Relaxed structures: P4/mcc NbTe4(110) on R-3m YOF(0001)

2 cells of NbTe4(110) on 10 of YOF(0001), with [001] along [10-10]; the film is strained by +2.2% and −4.9% in the plane and −0.1% along its normal. The learned potential PET-MAD placed the film on the substrate, for up to three pairs of terminations. DFT then relaxed up to 6 Å on each side of the interface, with the rest of the substrate held and the rest of the film rigid, and the same atoms of each slab alone.

The interface (60 F, 12 Nb, 60 O, 48 Te and 60 Y atoms), relaxed in r2SCAN+rVV10:
240
Lattice="0 6.5576 0 -18.9302 0 0 0 0 48" pbc="T T F"
F -17.035 1.097 7.266
F -13.249 1.097 7.266
F -9.463 1.097 7.266
F -5.676 1.097 7.266
F -1.891 1.097 7.266
F -18.928 4.375 7.266
F -15.142 4.375 7.266
F -11.356 4.375 7.266
F -7.569 4.375 7.266
F -3.784 4.375 7.266
Y -15.144 2.186 8.328
Y -11.358 2.186 8.328
Y -7.572 2.186 8.328
Y -3.786 2.186 8.328
Y 0 2.186 8.328
Y -17.037 5.464 8.328
Y -13.251 5.464 8.328
Y -9.465 5.464 8.328
Y -5.679 5.464 8.328
Y -1.893 5.464 8.328
O -15.143 0 8.899
O -11.357 0 8.899
O -7.571 0 8.899
O -3.784 0 8.899
O 0.001 0 8.899
O -17.036 3.279 8.899
O -13.25 3.279 8.899
O -9.464 3.279 8.899
O -5.678 3.279 8.899
O -1.891 3.279 8.899
O -15.144 2.186 10.584
O -11.358 2.186 10.584
O -7.572 2.186 10.584
O -3.785 2.186 10.584
O 0.001 2.186 10.584
O -17.037 5.465 10.584
O -13.251 5.465 10.584
O -9.464 5.465 10.584
O -5.678 5.465 10.584
O -1.893 5.465 10.584
Y -15.145 0.001 11.147
Y -11.359 0.001 11.147
Y -7.573 0.001 11.147
Y -3.787 0.001 11.147
Y -0.001 0.001 11.147
Y -17.038 3.279 11.147
Y -13.252 3.279 11.147
Y -9.466 3.279 11.147
Y -5.68 3.279 11.147
Y -1.894 3.279 11.147
F -17.037 1.093 12.206
F -13.251 1.093 12.206
F -9.465 1.093 12.206
F -5.679 1.093 12.206
F -1.893 1.093 12.206
F -15.144 4.372 12.206
F -11.358 4.372 12.206
F -7.572 4.372 12.206
F -3.786 4.372 12.206
F 0 4.372 12.206
F -15.144 0 13.562
F -11.358 0 13.562
F -7.572 0 13.562
F -3.786 0 13.562
F 0 0 13.562
F -17.037 3.279 13.562
F -13.251 3.279 13.562
F -9.465 3.279 13.562
F -5.679 3.279 13.562
F -1.893 3.279 13.562
Y -17.037 1.093 14.609
Y -13.251 1.093 14.609
Y -9.465 1.093 14.609
Y -5.679 1.093 14.609
Y -1.893 1.093 14.609
Y -15.144 4.372 14.609
Y -11.358 4.372 14.609
Y -7.572 4.372 14.609
Y -3.786 4.372 14.609
Y 0 4.372 14.609
O -15.144 2.186 15.164
O -11.358 2.186 15.164
O -7.572 2.186 15.164
O -3.786 2.186 15.164
O 0 2.186 15.164
O -17.037 5.465 15.164
O -13.251 5.465 15.164
O -9.465 5.465 15.164
O -5.679 5.465 15.164
O -1.893 5.465 15.164
O -17.037 1.093 16.881
O -13.251 1.093 16.881
O -9.465 1.093 16.881
O -5.679 1.093 16.881
O -1.893 1.093 16.881
O -15.144 4.372 16.881
O -11.358 4.372 16.881
O -7.572 4.372 16.881
O -3.786 4.372 16.881
O 0 4.372 16.881
Y -15.144 2.186 17.437
Y -11.358 2.186 17.437
Y -7.572 2.186 17.437
Y -3.786 2.186 17.437
Y 0 2.186 17.437
Y -17.037 5.465 17.437
Y -13.251 5.465 17.437
Y -9.465 5.465 17.437
Y -5.679 5.465 17.437
Y -1.893 5.465 17.437
F -15.144 0 18.483
F -11.358 0 18.483
F -7.572 0 18.483
F -3.786 0 18.483
F 0 0 18.483
F -17.037 3.279 18.483
F -13.251 3.279 18.483
F -9.465 3.279 18.483
F -5.679 3.279 18.483
F -1.893 3.279 18.483
F -15.144 2.182 19.847
F -11.36 2.187 19.847
F -7.572 2.191 19.849
F -3.786 2.189 19.848
F 0.001 2.185 19.847
F -17.038 5.461 19.847
F -13.253 5.465 19.847
F -9.465 5.469 19.847
F -5.679 5.468 19.849
F -1.892 5.465 19.847
Y -11.36 0.001 20.892
Y -7.573 0.008 20.895
Y -3.783 0.006 20.892
Y -17.038 3.275 20.893
Y -13.25 3.277 20.893
Y -9.469 3.286 20.891
Y -5.679 3.286 20.894
Y -1.89 3.278 20.893
Y -15.143 6.554 20.893
Y -0.002 6.554 20.893
O -17.038 1.087 21.454
O -13.252 1.091 21.459
O -9.468 1.1 21.455
O -5.677 1.099 21.456
O -1.89 1.095 21.454
O -15.145 4.366 21.452
O -11.361 4.376 21.453
O -7.574 4.379 21.457
O -3.783 4.376 21.456
O 0.001 4.369 21.459
O -11.356 0 23.142
O -7.575 0.015 23.145
O -3.779 0.011 23.139
O -17.039 3.269 23.142
O -13.244 3.28 23.142
O -9.474 3.292 23.137
O -5.679 3.287 23.144
O -1.892 3.276 23.143
O -15.143 6.545 23.143
O -0.007 6.555 23.141
Y -17.041 1.086 23.699
Y -13.248 1.089 23.71
Y -9.472 1.103 23.702
Y -5.673 1.105 23.702
Y -1.891 1.093 23.711
Y -15.143 4.367 23.7
Y -11.359 4.375 23.709
Y -7.581 4.383 23.703
Y -3.779 4.378 23.699
Y -0.001 4.366 23.711
F -15.123 2.168 24.724
F -7.6 2.218 24.745
F -17.062 5.448 24.741
F -5.662 5.487 24.723
F -11.356 2.188 24.777
F -3.785 2.199 24.78
F 0 2.177 24.782
F -13.242 5.462 24.779
F -9.46 5.481 24.782
F -1.898 5.461 24.778
Te -6.862 0.552 27.381
Te -16.411 0.69 27.392
Te -5.754 3.815 27.397
Te -15.299 3.979 27.376
Te -4.298 0.551 28.337
Te -13.82 0.691 28.272
Te -8.341 3.839 28.293
Te -17.866 3.962 28.32
Nb -6.336 2.195 29.607
Nb -15.825 2.325 29.593
Nb -6.329 5.476 29.603
Nb -15.833 5.601 29.596
Te -8.614 0.563 30.281
Te -18.102 0.679 30.291
Te -4.058 3.842 30.292
Te -13.549 3.959 30.278
Te -5.46 0.564 31.815
Te -14.927 0.677 31.792
Te -7.234 3.844 31.803
Te -16.7 3.955 31.803
Te -12.016 0.628 31.86
Te -2.553 0.617 31.864
Te -10.145 3.894 31.861
Te -0.678 3.905 31.864
Te -18.324 0.618 33.193
Te -8.859 0.618 33.193
Te -13.3 3.905 33.194
Te -3.835 3.905 33.194
Nb -11.081 2.26 34.049
Nb -1.616 2.26 34.049
Nb -11.081 5.541 34.048
Nb -1.616 5.541 34.048
Te -13.301 0.623 34.903
Te -3.836 0.623 34.903
Te -18.324 3.897 34.901
Te -8.859 3.897 34.901
Te -16.7 0.626 36.294
Te -10.167 0.619 36.264
Te -7.234 0.626 36.294
Te -0.702 0.619 36.264
Te -14.929 3.902 36.292
Te -12.001 3.898 36.262
Te -5.464 3.902 36.292
Te -2.535 3.898 36.262
Te -13.528 0.625 37.805
Te -4.063 0.625 37.805
Te -18.096 3.902 37.803
Te -8.631 3.902 37.803
Nb -15.814 2.267 38.492
Nb -6.349 2.267 38.492
Nb -15.813 5.548 38.49
Nb -6.348 5.548 38.49
Te -17.813 0.626 39.763
Te -8.348 0.626 39.763
Te -13.812 3.904 39.762
Te -4.347 3.904 39.762
Te -15.255 0.625 40.747
Te -5.79 0.625 40.747
Te -16.374 3.904 40.742
Te -6.909 3.904 40.742

The strained slab of P4/mcc NbTe4(110) alone (12 Nb and 48 Te atoms), relaxed in r2SCAN+rVV10:
60
Lattice="0 6.5576 0 -18.9302 0 0 0 0 26.88" pbc="T T F"
Te -16.353 0.634 6.735
Te -6.885 0.635 6.735
Te -15.289 3.912 6.733
Te -5.821 3.914 6.733
Te -13.803 0.634 7.707
Te -4.336 0.635 7.708
Te -17.837 3.913 7.708
Te -8.369 3.914 7.706
Nb -15.819 2.273 8.973
Nb -6.353 2.274 8.973
Nb -15.819 5.55 8.973
Nb -6.353 5.552 8.973
Te -18.09 0.634 9.667
Te -8.624 0.635 9.667
Te -13.548 3.913 9.666
Te -4.082 3.914 9.667
Te -14.935 0.634 11.189
Te -12.025 0.633 11.245
Te -5.47 0.635 11.19
Te -2.56 0.633 11.245
Te -16.704 3.913 11.189
Te -10.149 3.909 11.245
Te -7.238 3.914 11.189
Te -0.683 3.909 11.245
Te -18.329 0.627 12.575
Te -8.864 0.627 12.575
Te -13.306 3.914 12.576
Te -3.84 3.914 12.576
Nb -11.087 2.269 13.431
Nb -1.622 2.269 13.431
Nb -11.087 5.55 13.43
Nb -1.621 5.55 13.43
Te -13.307 0.631 14.285
Te -3.842 0.631 14.285
Te -18.33 3.906 14.283
Te -8.865 3.906 14.283
Te -10.173 0.628 15.646
Te -0.708 0.628 15.646
Te -12.006 3.907 15.643
Te -2.541 3.907 15.643
Te -16.705 0.635 15.676
Te -7.24 0.635 15.676
Te -14.935 3.911 15.674
Te -5.47 3.911 15.674
Te -13.534 0.633 17.186
Te -4.069 0.633 17.186
Te -18.102 3.911 17.184
Te -8.637 3.911 17.184
Nb -15.82 2.276 17.874
Nb -6.354 2.276 17.874
Nb -15.819 5.557 17.872
Nb -6.354 5.557 17.872
Te -17.818 0.635 19.144
Te -8.353 0.635 19.144
Te -13.818 3.913 19.144
Te -4.353 3.913 19.144
Te -15.261 0.634 20.129
Te -5.796 0.634 20.129
Te -16.38 3.913 20.124
Te -6.915 3.913 20.124
